Relaxed point defects in SrGeP2O8 (C2/c)

Each is one defect in a periodic cell, named by the atoms that it adds and removes. Nearby atoms may have rearranged, and its site needn't be the most stable one. Unless it was free, the lattice is the bulk crystal's, which may come from another functional.

V in place of one Sr atom (Ge10O80P20Sr9V, charge +2, atomic moments summing to 0.9 μB), loosely relaxed in HSE06:
120
Lattice="-8.1205 7.615 0.0129 4.7595 7.615 7.1341 3.3609 10.1534 -7.147" pbc="T T T"
O 0.517 12.552 -6.53
V 2.566 12.726 -5.965
O -1.724 13.874 -5.652
P 0.301 11.348 -5.562
Sr 2.532 8.436 -5.364
P -3.436 18.911 -5.421
P -3.187 13.885 -5.248
O -1.346 16.462 -5.058
O -0.993 11.401 -4.862
O 4.124 12.626 -4.817
O 1.621 11.637 -4.747
O -3.675 17.685 -4.565
O -3.442 12.554 -4.503
O -3.426 15.071 -4.276
O 1.11 16.705 -4.34
Ge -2.378 16.477 -3.564
Ge -2.329 11.432 -3.499
O -1.361 17.903 -2.89
O -1.407 20.4 -2.863
O -1.287 7.761 -2.792
O 2.124 8.824 -2.81
O -5.934 11.283 -2.847
O -1.291 12.833 -2.803
O 1.953 13.748 -2.654
O -1.18 10.271 -2.587
O -1.22 15.342 -2.606
O 4.497 13.956 -2.29
O -3.523 16.62 -2.168
O -3.487 11.508 -2.093
P -1.582 19.137 -1.98
Sr 0.876 6.724 -1.764
P -1.502 8.96 -1.817
P -1.531 14.025 -1.839
Sr 0.862 16.761 -1.836
Sr 0.779 21.612 -1.769
P 3.152 8.974 -1.725
P -4.955 11.471 -1.724
P 3.084 13.966 -1.716
P 3.249 19.075 -1.64
Sr 0.764 11.733 -1.536
O -3.004 14.052 -1.487
O 5.195 16.516 -1.454
O -3.003 19.136 -1.475
O -2.967 8.99 -1.445
O 2.864 10.289 -0.951
O -5.276 12.795 -0.973
O 2.887 15.334 -0.991
O -5.223 7.705 -0.89
O -0.488 19.141 -0.943
O 2.948 20.384 -0.857
O 2.985 7.791 -0.737
O -0.498 8.846 -0.716
O -5.17 10.277 -0.749
O -0.558 13.875 -0.707
O 3.048 17.894 -0.657
O -0.457 23.879 -0.75
O 3.02 12.868 -0.618
O -0.708 3.553 -0.36
Ge -4.082 3.908 0.001
Ge -4.081 8.922 0
Ge 4.055 11.429 -0.004
Ge -4.099 13.968 -0.029
Ge 4.063 16.423 -0.032
O 0.261 1.145 0.528
O -3.002 17.618 0.627
O -3.055 7.538 0.718
O -3.059 12.555 0.683
O 5.109 15.023 0.691
O 0.493 6.646 0.776
O 0.585 16.668 0.771
O 0.55 21.603 0.794
O -2.932 5.042 0.91
O -2.916 15.12 0.898
O 5.309 17.621 0.903
O -2.99 10.066 0.993
O 0.479 11.562 0.962
O 5.249 12.544 0.965
O 2.944 6.334 1.427
O -5.363 8.874 1.37
O 2.981 11.342 1.478
O 3.047 16.413 1.475
P -3.129 16.458 1.634
P -3.228 6.346 1.698
P -3.302 11.415 1.7
P 4.977 13.867 1.72
Sr -0.756 18.808 1.696
Sr -0.856 8.649 1.838
Sr -0.874 13.712 1.813
P 1.49 6.393 1.858
P 1.581 16.475 1.875
O -4.793 11.39 2.041
P 1.563 11.398 1.993
O 3.612 8.864 2.243
O 3.563 13.826 2.259
O 1.155 5.077 2.602
O 1.265 15.155 2.637
O -1.987 16.597 2.608
O 1.305 10.085 2.771
O -2.327 11.58 2.827
O 6.044 14.05 2.761
O 1.363 7.531 2.911
O 1.426 17.659 2.862
O 1.415 12.571 2.997
Ge 2.324 4.023 3.523
Ge 2.439 8.866 3.644
Ge 2.402 14.018 3.634
O -4.648 12.847 4.27
O -1.177 13.997 4.323
O -1.132 8.806 4.412
O 3.581 10.262 4.503
O 3.609 7.704 4.592
O 3.685 12.767 4.807
Sr -2.274 16.562 4.998
O 1.351 8.941 5.109
O 1.297 14.046 5.08
P 3.299 6.363 5.307
P 3.245 11.444 5.408
P -0.178 14.026 5.441
O 1.772 11.496 5.685
O -0.439 12.806 6.361

V in place of one Sr atom (Ge10O80P20Sr9V, charge +1, atomic moments summing to 1.9 μB), relaxed in HSE06:
120
Lattice="-8.1205 7.615 0.0129 4.7595 7.615 7.1341 3.3609 10.1534 -7.147" pbc="T T T"
O 0.54 12.601 -6.441
V 2.557 12.89 -5.824
O -1.722 13.882 -5.634
P 0.322 11.353 -5.516
Sr 2.541 8.522 -5.39
P -3.38 18.95 -5.363
P -3.191 13.905 -5.251
O -1.313 16.453 -5.038
O -1.031 11.381 -4.898
O 4.319 12.668 -4.659
O 1.579 11.551 -4.647
O -3.46 12.566 -4.514
O -3.608 17.702 -4.509
O -3.426 15.087 -4.273
O 1.137 16.735 -4.332
Ge -2.374 16.493 -3.56
Ge -2.328 11.432 -3.53
O -1.338 17.894 -2.856
O -1.283 7.751 -2.797
O 2.145 8.813 -2.802
O -5.944 11.294 -2.827
O -1.29 12.83 -2.817
O -1.394 20.39 -2.845
O 1.98 13.761 -2.686
O -1.185 10.265 -2.603
O -1.213 15.339 -2.604
O 4.503 13.983 -2.266
O -3.483 11.506 -2.113
O -3.501 16.604 -2.137
P -1.566 19.135 -1.956
Sr 0.876 6.697 -1.779
P -1.498 8.953 -1.83
P -1.518 14.019 -1.843
Sr 0.854 16.778 -1.821
P 3.17 8.961 -1.714
P -4.945 11.471 -1.719
P 3.088 13.975 -1.713
Sr 0.797 11.715 -1.615
P 3.225 19.095 -1.647
O -2.962 8.982 -1.452
O -2.987 14.047 -1.474
O 5.147 16.523 -1.489
O -2.995 19.132 -1.465
O -5.258 12.795 -0.967
O 2.866 15.332 -0.978
O -5.23 7.714 -0.923
O 2.879 10.278 -0.941
O -0.488 19.131 -0.904
O 2.952 20.397 -0.845
O -0.505 23.849 -0.82
O 2.99 7.78 -0.726
O -0.49 8.847 -0.73
O -5.156 10.282 -0.74
O -0.537 13.862 -0.719
O 3.012 17.898 -0.682
O 3.007 12.857 -0.634
O -0.615 3.529 -0.498
Ge -4.043 3.886 0.036
Ge -4.078 8.905 -0.006
Ge 4.06 11.431 0.003
Ge -4.088 13.968 -0.017
Ge 4.053 16.452 -0.039
O 0.328 1.209 0.635
O 0.497 6.649 0.743
O -3.038 7.513 0.698
O -3.042 12.556 0.685
O 5.107 15.049 0.678
O -2.991 17.626 0.667
O 0.55 16.639 0.79
O 0.557 21.645 0.785
O 0.491 11.569 0.905
O -2.907 15.122 0.919
O 5.282 17.649 0.865
O -2.881 5.022 0.962
O -2.964 10.06 0.97
O 5.25 12.564 0.959
O 2.937 6.315 1.427
O -5.3 8.842 1.394
O 2.981 11.344 1.48
O 3.024 16.419 1.464
P -3.201 6.344 1.709
P -3.286 11.402 1.688
P 4.972 13.894 1.706
P -3.154 16.455 1.665
Sr -0.78 18.793 1.727
P 1.477 6.38 1.839
Sr -0.853 8.656 1.824
Sr -0.857 13.707 1.817
P 1.565 16.459 1.883
O -4.771 11.37 2.019
P 1.549 11.394 1.96
O 3.551 8.841 2.188
O 3.551 13.845 2.228
O 1.116 5.05 2.542
O 1.266 10.072 2.717
O 1.271 15.141 2.651
O -2.066 16.595 2.696
O -2.308 11.566 2.814
O 6.033 14.083 2.751
O 1.334 7.512 2.896
O 1.403 17.656 2.858
O 1.389 12.561 2.967
Ge 2.242 3.904 3.447
Ge 2.411 8.87 3.619
Ge 2.421 13.97 3.645
O -4.74 12.812 4.205
O -1.181 13.895 4.349
O -1.16 8.847 4.407
O 3.518 10.27 4.403
O 3.57 7.683 4.545
O 3.64 12.762 4.723
O 1.323 8.951 5.088
O 1.295 14.038 5.072
Sr -2.386 16.633 5.138
P 3.241 6.328 5.237
P 3.263 11.426 5.393
Sr -2.582 11.532 5.361
P -0.174 14.005 5.454
O 1.789 11.491 5.706
O -0.393 12.822 6.429

V in place of one Sr atom (Ge10O80P20Sr9V, atomic moments summing to 2.7 μB), loosely relaxed in HSE06:
120
Lattice="-8.1205 7.615 0.0129 4.7595 7.615 7.1341 3.3609 10.1534 -7.147" pbc="T T T"
O 0.452 12.554 -6.447
V 2.469 12.989 -5.81
O -1.757 13.882 -5.649
Sr 2.546 8.583 -5.382
P 0.239 11.363 -5.448
P -3.218 13.917 -5.253
P -3.329 18.971 -5.301
O -1.187 11.366 -4.976
O -1.291 16.433 -5.024
O -3.512 12.582 -4.513
O 4.486 12.639 -4.499
O -3.567 17.693 -4.469
O 1.334 11.56 -4.422
O 1.156 16.735 -4.35
O -3.429 15.093 -4.264
Ge -2.364 11.429 -3.551
Ge -2.366 16.501 -3.554
O -1.301 7.758 -2.841
O 2.172 8.788 -2.793
O -5.953 11.309 -2.807
O -1.311 12.832 -2.845
O -1.311 17.893 -2.84
O -1.327 20.401 -2.77
O 2.007 13.849 -2.666
O -1.204 10.266 -2.623
O -1.209 15.333 -2.602
O 4.541 14.015 -2.22
O -3.489 11.507 -2.113
O -3.477 16.586 -2.109
P -1.506 8.946 -1.86
P -1.514 14.008 -1.852
P -1.526 19.124 -1.92
Sr 0.853 6.666 -1.773
Sr 0.849 11.721 -1.755
Sr 0.878 16.753 -1.827
P 3.19 8.945 -1.701
P -4.947 11.474 -1.704
P 3.121 14.005 -1.689
P 3.216 19.1 -1.664
O -2.966 8.976 -1.463
O -2.978 14.041 -1.462
O 5.161 16.56 -1.462
O -2.968 19.124 -1.456
O -5.241 7.718 -0.965
O -5.247 12.799 -0.95
O 2.894 10.27 -0.945
O 2.894 15.345 -0.925
O 2.934 20.415 -0.889
O -0.496 8.815 -0.763
O -0.472 19.086 -0.848
O -0.491 23.896 -0.823
O -0.515 3.615 -0.665
O 2.999 7.77 -0.708
O -5.146 10.285 -0.725
O 3.011 12.845 -0.656
O -0.523 13.841 -0.74
O 3.02 17.914 -0.684
Ge -4.032 3.85 0.039
Ge -4.078 8.882 -0.014
Ge 4.069 11.431 -0.002
Ge -4.073 13.964 0
Ge 4.072 16.486 -0.005
O 0.373 1.23 0.73
O -3.034 7.469 0.665
O -3.016 12.546 0.686
O 5.131 15.072 0.69
O -2.982 17.626 0.686
O 0.518 6.623 0.753
O 0.502 11.553 0.827
O 0.526 16.636 0.775
O 0.529 21.682 0.785
O -2.887 15.121 0.936
O 5.262 17.651 0.939
O -2.864 4.977 0.992
O -2.94 10.042 0.95
O 5.252 12.577 0.95
O 2.958 6.299 1.443
O -5.253 8.808 1.402
O 2.982 11.341 1.465
O 2.996 16.43 1.471
P -3.188 6.318 1.701
P -3.249 11.38 1.682
P 4.965 13.907 1.699
P -3.161 16.453 1.683
Sr -0.804 18.782 1.745
Sr -0.848 8.637 1.802
Sr -0.844 13.675 1.803
P 1.495 6.353 1.854
P 1.534 11.384 1.904
P 1.534 16.459 1.875
O -4.717 11.356 2.048
O 3.524 8.823 2.147
O 3.524 13.866 2.164
O 1.148 5.031 2.561
O 1.243 15.129 2.625
O 1.242 10.06 2.658
O -2.11 16.603 2.747
O -2.25 11.537 2.792
O 6.003 14.08 2.768
O 1.332 7.499 2.895
O 1.357 12.555 2.906
O 1.346 17.641 2.864
Ge 2.259 3.847 3.461
Ge 2.399 8.88 3.592
Ge 2.407 13.96 3.601
O -4.735 12.814 4.223
O 3.479 10.295 4.314
O -1.167 8.82 4.391
O -1.184 13.821 4.352
O 3.565 7.7 4.529
O 3.595 12.79 4.603
O 1.286 14.038 5.036
O 1.31 8.97 5.059
P 3.246 6.347 5.234
Sr -2.466 16.722 5.247
P 3.276 11.454 5.325
Sr -2.561 11.591 5.353
P -0.172 13.991 5.446
O 1.815 11.505 5.711
O -0.359 12.836 6.46

V in place of one Sr atom (Ge10O80P20Sr9V, charge -1, atomic moments summing to 1.8 μB), relaxed in HSE06:
120
Lattice="-8.1205 7.615 0.0129 4.7595 7.615 7.1341 3.3609 10.1534 -7.147" pbc="T T T"
Ge -0.648 14.031 -7.06
O 0.808 12.634 -5.904
O -1.823 13.961 -5.562
Sr 2.512 8.828 -5.397
P -3.3 18.94 -5.358
P 0.299 11.305 -5.326
V 2.456 13.932 -5.289
P -3.277 13.963 -5.209
O -1.204 11.417 -5.023
O -1.133 16.454 -4.955
O 4.445 12.668 -4.651
O -3.557 12.671 -4.381
O -3.492 17.768 -4.36
O -3.503 15.213 -4.311
O 1.162 10.875 -4.17
O 1.184 17.151 -4.092
Ge -2.372 11.433 -3.611
Ge -2.339 16.489 -3.565
O 2.134 13.951 -3.051
O -1.373 20.312 -2.891
O -1.258 7.657 -2.764
O 2.215 8.569 -2.807
O -1.285 10.161 -2.76
O -5.955 11.348 -2.755
O -1.27 12.734 -2.78
O -1.207 15.249 -2.653
O -1.283 17.806 -2.722
O 4.556 13.961 -2.293
O -3.465 11.437 -2.116
O -3.449 16.51 -2.087
P -1.501 8.912 -1.881
P 3.094 13.974 -1.888
P -1.576 19.107 -1.946
Sr 0.889 6.473 -1.815
P -1.474 13.954 -1.849
P 3.211 8.828 -1.721
P -4.913 11.429 -1.674
Sr 0.718 11.396 -1.721
Sr 0.781 16.644 -1.712
P 3.24 19.127 -1.657
Sr 0.777 21.525 -1.724
O -3.039 19.089 -1.555
O 5.129 16.464 -1.539
O -2.944 8.903 -1.435
O -2.926 13.987 -1.418
O 2.852 10.17 -1.012
O 2.84 12.732 -0.98
O 2.864 15.229 -1.006
O -5.18 12.737 -0.875
O 2.919 17.785 -0.925
O -0.537 23.757 -0.868
O -5.17 7.638 -0.832
O -0.444 8.953 -0.817
O -0.445 13.853 -0.758
O -0.561 19.197 -0.836
O -0.47 3.793 -0.661
O 3.022 7.704 -0.674
O -5.12 10.211 -0.738
O 3.034 20.253 -0.634
Ge 3.97 11.425 -0.134
Ge 4.036 16.514 -0.085
Ge -4.029 8.846 0.045
Ge -4.041 13.954 0.039
O 0.519 0.949 0.636
O 0.529 6.71 0.715
O 5.092 12.674 0.733
O -3.047 17.695 0.658
O 5.173 17.796 0.717
O -2.901 7.524 0.757
O -2.95 12.611 0.768
O 5.112 15.193 0.763
O 0.415 16.522 0.78
O 0.45 21.614 0.836
O -2.896 10.1 0.928
O 0.373 11.401 0.88
O -2.886 15.183 0.94
O 2.884 11.396 1.336
O -2.39 5.165 1.402
O 2.909 16.475 1.357
O 2.948 6.299 1.473
O -5.172 8.836 1.479
P 4.893 13.926 1.628
P -3.226 11.403 1.707
P -3.177 16.526 1.668
P 1.475 6.399 1.829
Sr -0.795 8.839 1.827
Sr -0.831 13.815 1.791
P 1.473 16.481 1.846
Sr -0.921 19.016 1.818
P -2.991 6.467 1.907
P 1.48 11.379 1.898
O -4.72 11.379 1.974
O 3.509 8.858 2.145
O 3.454 13.921 2.103
O 1.061 5.028 2.468
O 5.949 13.885 2.694
O 1.259 15.207 2.703
O -2.128 16.723 2.721
O 1.272 17.735 2.733
O 1.31 10.104 2.751
O 1.296 12.617 2.807
O 1.33 7.508 2.903
O -2.281 11.526 2.859
Ge 2.243 3.8 3.365
Ge 2.449 8.869 3.643
Ge 2.399 13.942 3.6
O -4.779 12.756 4.131
O -1.179 14.118 4.269
O -1.118 9.179 4.393
O 3.588 10.196 4.403
O 3.575 7.615 4.505
O 3.586 12.716 4.459
O 1.275 13.973 5.03
O 1.343 8.913 5.092
P 3.224 6.253 5.183
P 3.319 11.435 5.325
Sr -2.42 16.59 5.289
P -0.203 14.001 5.408
O 1.85 11.422 5.644
O -0.512 12.735 6.229

V in place of one Sr atom (Ge10O80P20Sr9V, charge -2, atomic moments summing to 2.7 μB), loosely relaxed in HSE06:
120
Lattice="-8.1205 7.615 0.0129 4.7595 7.615 7.1341 3.3609 10.1534 -7.147" pbc="T T T"
Ge -0.577 13.982 -6.977
O 0.6 12.698 -6.129
O -1.711 13.974 -5.555
P -3.463 18.795 -5.586
Sr 2.556 8.738 -5.492
P 0.215 11.356 -5.397
O 3.903 12.434 -5.273
P -3.207 13.989 -5.281
O -1.278 11.43 -5.099
O -1.248 16.503 -5.032
O -3.537 12.672 -4.515
O -3.554 17.807 -4.369
O -3.463 15.194 -4.34
O 1.183 16.839 -4.268
O 1.134 11.158 -4.245
Ge -2.398 11.451 -3.644
Ge -2.378 16.583 -3.585
Ge -2.503 21.323 -3.646
O 2.219 8.735 -2.805
O -1.279 10.219 -2.804
O -6.011 11.351 -2.808
O -1.318 12.783 -2.837
O -1.264 17.876 -2.823
O -1.208 7.707 -2.727
O 2.076 13.866 -2.712
O -1.243 15.293 -2.709
O -0.948 20.31 -2.342
O -3.52 11.487 -2.188
O -3.441 16.573 -2.096
P -1.498 8.992 -1.886
P -1.533 14.003 -1.902
O 4.543 14.047 -1.921
Sr 0.947 6.663 -1.845
Sr 0.816 11.604 -1.771
P 3.223 8.919 -1.708
P -4.965 11.465 -1.737
Sr 0.769 16.585 -1.719
P -1.412 19.001 -1.749
P 3.101 13.987 -1.613
P 3.193 19.141 -1.632
O -2.952 8.952 -1.484
O -2.986 14.045 -1.484
O 5.052 16.532 -1.523
O -2.908 19.092 -1.422
O -5.133 7.698 -0.997
O 2.91 10.239 -0.953
O -5.23 12.779 -0.96
O -0.641 23.691 -0.864
O -0.466 9.089 -0.809
O -5.156 10.26 -0.792
O -0.508 13.895 -0.805
O 2.764 15.288 -0.791
O 2.888 17.85 -0.82
O 3.032 7.756 -0.708
O 2.872 12.757 -0.655
O 3.034 20.36 -0.689
O -0.458 3.648 -0.623
O -0.529 18.596 -0.594
Ge -4.076 8.914 -0.001
Ge 4.055 11.441 -0.027
Ge -4.078 13.945 0.014
Ge 4.004 16.505 -0.043
O -7.492 7.947 0.401
O 0.509 6.929 0.597
O -2.897 12.614 0.613
O -2.975 7.538 0.71
O 5.172 17.794 0.745
O 0.617 21.698 0.694
O -2.848 10.077 0.83
O 5.118 15.181 0.769
O 0.464 16.347 0.845
O -3.015 17.642 0.756
O 0.533 11.544 0.867
O 5.22 12.645 0.887
O -2.913 15.125 0.954
O -2.744 5.053 1.081
O 2.845 6.266 1.386
O -5.307 8.876 1.362
V -0.812 3.767 1.526
O 3.015 11.335 1.493
O 2.964 16.484 1.482
P -3.126 11.418 1.596
P 1.353 6.393 1.73
P 4.985 13.95 1.689
P -3.186 16.446 1.717
P -3.134 6.415 1.763
Sr -0.817 8.822 1.804
Sr -0.762 13.753 1.75
Sr -0.894 18.827 1.829
P 1.571 11.387 1.941
P 1.511 16.421 1.911
O -4.546 11.405 1.973
O 0.772 5.078 2.218
O 3.502 8.79 2.185
O 3.554 13.898 2.197
O 1.281 10.075 2.716
O -2.058 11.542 2.656
O 6.053 14.036 2.738
O 1.248 17.706 2.747
O 1.316 15.169 2.806
O -2.132 16.57 2.785
O 1.274 7.463 2.886
O 1.401 12.577 2.92
Ge 2.376 8.8 3.627
Ge 2.48 13.944 3.664
O -4.836 12.814 4.093
O -1.179 9.109 4.419
O 3.5 10.225 4.397
O -1.059 13.746 4.376
O 3.517 7.641 4.564
O 3.646 12.728 4.599
O 1.288 8.953 5.086
O 1.401 13.957 5.116
P 3.143 6.233 5.178
Sr -2.474 11.662 5.266
Sr -2.486 16.596 5.29
P 3.325 11.414 5.369
P -0.068 13.949 5.49
O 1.876 11.463 5.813
O -0.259 12.815 6.523

V in place of one Sr atom (Ge10O80P20Sr9V, charge -3, atomic moments summing to 3.6 μB), relaxed in HSE06:
120
Lattice="-8.1205 7.615 0.0129 4.7595 7.615 7.1341 3.3609 10.1534 -7.147" pbc="T T T"
Ge -0.605 13.98 -7.001
O 0.714 12.66 -5.977
P -3.469 18.849 -5.553
Sr 2.493 8.866 -5.454
O -1.813 13.972 -5.52
P 0.229 11.325 -5.376
P -3.286 13.975 -5.251
O 3.897 12.472 -5.188
O -1.269 11.455 -5.074
O -1.192 16.516 -5.029
O -3.585 12.729 -4.352
O -3.568 15.268 -4.431
O -3.546 17.83 -4.362
O 1.096 10.918 -4.221
O 1.141 17.077 -4.072
Ge -2.422 11.432 -3.653
Ge -2.476 21.336 -3.669
Ge -2.388 16.553 -3.637
O -1.36 10.087 -2.91
O 2.143 13.974 -2.874
O 2.176 8.655 -2.794
O -6.013 11.456 -2.76
O -1.299 12.675 -2.753
O -1.286 15.203 -2.808
O -1.283 17.781 -2.77
O -1.167 7.615 -2.574
O -0.922 20.216 -2.342
O -3.514 11.405 -2.162
O -3.467 16.516 -2.137
Sr 0.978 6.441 -1.852
P -1.511 8.962 -1.863
P -1.525 13.964 -1.919
O 4.565 14.012 -1.938
Sr 0.752 11.4 -1.757
P 3.207 8.854 -1.726
P -4.952 11.442 -1.693
P 3.104 13.982 -1.713
Sr 0.707 16.457 -1.666
P -1.43 18.933 -1.737
P 3.201 19.131 -1.67
O -2.968 14.003 -1.469
O 5.077 16.489 -1.549
O -2.94 19.061 -1.473
O -2.956 8.899 -1.442
O 2.89 10.169 -0.958
O 2.853 17.774 -0.972
O -5.116 7.663 -0.876
O -0.482 9.222 -0.806
O -5.181 10.195 -0.819
O -5.16 12.719 -0.847
O 2.798 12.696 -0.844
O -0.472 13.967 -0.843
O 2.772 15.226 -0.805
O -0.617 23.74 -0.821
O 3.032 7.688 -0.731
O -0.484 3.76 -0.606
O 3.021 20.238 -0.622
O -0.595 18.531 -0.545
Ge 4.007 11.453 -0.101
Ge 3.98 16.514 -0.098
Ge -4.06 8.907 0.054
Ge -4.035 13.96 0.054
O -7.505 8.032 0.421
O 0.565 6.944 0.578
O -2.811 12.695 0.695
O -3.037 17.731 0.747
O 5.111 17.832 0.668
O 0.495 21.526 0.749
O -2.916 7.628 0.816
O -2.839 10.15 0.801
O 5.126 12.719 0.776
O 5.114 15.247 0.798
O 0.477 11.505 0.873
O -2.891 15.216 0.921
O 0.443 16.179 0.876
O -2.477 5.212 1.298
O 2.899 6.332 1.435
O -5.309 8.935 1.408
O 2.97 11.41 1.424
O 2.923 16.53 1.417
P -3.102 11.458 1.614
V -0.843 3.837 1.666
P 1.393 6.442 1.737
Sr -0.728 13.892 1.731
P 4.939 13.978 1.654
P -3.172 16.529 1.698
Sr -0.808 8.903 1.838
Sr -0.947 19.082 1.849
P -3.037 6.499 1.891
P 1.544 11.429 1.929
O -4.537 11.475 1.938
P 1.495 16.436 1.91
O 3.521 8.85 2.182
O 3.526 13.977 2.2
O 0.837 5.13 2.255
O 1.181 17.786 2.62
O -2.059 11.527 2.701
O 6.031 13.946 2.688
O 1.325 10.151 2.767
O 1.361 12.674 2.837
O -2.108 16.67 2.75
O 1.293 7.543 2.858
O 1.386 15.291 2.941
Ge 2.417 8.835 3.649
Ge 2.476 13.946 3.704
O -4.742 12.754 4.16
O -1.101 14.056 4.277
O -1.112 9.234 4.357
O 3.608 10.154 4.444
O 3.541 7.6 4.526
O 3.649 12.671 4.492
O 1.313 8.914 5.095
O 1.344 13.916 5.12
P 3.18 6.22 5.193
Sr -2.423 16.448 5.246
Sr -2.488 11.59 5.277
P 3.335 11.394 5.351
P -0.143 13.986 5.448
O 1.866 11.403 5.65
O -0.491 12.771 6.304

V in place of one Sr atom (Ge10O80P20Sr9V, charge +4, atomic moments summing to 0.8 μB), loosely relaxed in HSE06:
120
Lattice="-8.1205 7.615 0.0129 4.7595 7.615 7.1341 3.3609 10.1534 -7.147" pbc="T T T"
Ge -0.635 14.13 -6.99
O 3.376 11.33 -6.083
O 0.667 12.61 -6.052
Sr 2.593 8.494 -5.456
O -1.649 13.944 -5.517
P 0.27 11.263 -5.373
V 2.455 12.786 -5.196
P -3.138 13.933 -5.203
P -3.413 18.924 -5.241
O -1.304 16.551 -4.971
O -1.133 11.305 -4.913
O 4.384 12.679 -4.554
O 1.453 11.335 -4.351
O -3.435 12.633 -4.432
O -3.417 15.134 -4.268
O 1.157 16.904 -4.301
O -3.54 17.721 -4.342
O 2.362 13.729 -3.604
Ge -2.356 11.428 -3.502
Ge -2.329 16.447 -3.48
O 2.235 8.657 -2.952
O -1.403 20.279 -3.046
O -1.33 7.659 -2.88
O -5.903 11.494 -2.902
O -1.226 12.73 -2.765
O -1.236 10.16 -2.667
O -1.295 17.823 -2.731
O -1.146 15.25 -2.596
O 4.567 13.961 -2.329
Sr 1.043 6.491 -2.152
O -3.464 11.454 -2.064
P 3.069 13.92 -2.141
O -3.463 16.511 -2.062
P -1.615 19.15 -2.011
P -1.54 8.854 -1.886
P 3.172 8.847 -1.798
P -1.463 13.942 -1.819
Sr 0.816 16.859 -1.842
Sr 0.815 21.525 -1.785
P -4.949 11.475 -1.745
O -3.086 19.114 -1.655
O -0.527 4.867 -1.611
O 5.146 16.487 -1.556
P 3.318 19.17 -1.587
O -3.01 8.861 -1.54
O -2.941 13.988 -1.472
O 2.651 15.213 -1.47
Sr 0.526 11.335 -1.283
O 2.723 12.706 -1.271
P -1.238 3.679 -1.131
O 2.797 10.156 -1.054
O -5.183 7.601 -0.969
O -5.245 10.181 -0.927
O -5.22 12.722 -0.857
O -0.604 19.344 -0.916
O 2.919 7.673 -0.814
O -0.528 8.781 -0.782
O 2.976 17.837 -0.841
O -0.517 23.85 -0.779
O -0.501 13.762 -0.677
O 3.135 20.313 -0.576
Ge 3.928 11.397 -0.24
Ge -4.134 8.896 -0.1
Ge 4.038 16.521 -0.129
Ge -4.079 13.991 -0.047
O -0.707 3.531 0.456
O 5.005 12.641 0.634
O 4.948 15.103 0.592
O 0.454 16.902 0.633
O -3.068 17.74 0.584
O -3.07 7.639 0.754
O -3.075 10.155 0.782
O -3.024 12.667 0.773
O 0.655 21.629 0.788
O 0.489 6.637 0.851
O -2.988 15.244 0.86
O 5.24 17.667 0.856
O -2.888 5.156 1.029
O -5.473 8.85 1.217
O 0.291 11.045 1.211
O 2.757 11.458 1.155
O 2.868 16.359 1.255
O 2.982 6.477 1.462
P 4.864 13.879 1.523
P -3.347 11.421 1.629
P -3.083 16.592 1.6
Sr -0.824 19.073 1.643
P 1.437 16.638 1.716
P -3.2 6.47 1.765
Sr -1.007 13.809 1.795
Sr -1.04 8.94 1.92
O -4.853 11.446 1.902
P 1.592 6.552 1.987
P 1.519 11.403 2.015
O 3.544 13.775 2.27
O 3.776 9.118 2.437
O 6.057 13.939 2.441
O 1.057 15.324 2.493
O -1.845 16.68 2.459
O 1.242 12.805 2.616
O 1.191 5.28 2.708
O 1.383 7.841 2.782
O -2.398 11.402 2.785
O 1.364 17.745 2.766
O 1.709 10.469 3.214
Ge 2.325 3.905 3.42
Ge 2.188 14.224 3.367
Ge 2.591 8.985 3.823
O -4.651 12.714 4.264
O -1.186 13.861 4.304
O 3.617 7.57 4.459
O -1.064 9.178 4.472
Sr -2.175 16.445 4.845
O 1.318 13.889 4.917
P 3.269 6.273 5.242
O 1.422 8.907 5.199
O 3.813 10.025 5.188
P -0.144 13.915 5.384
O 2.016 11.435 6.014
O -0.348 12.721 6.339
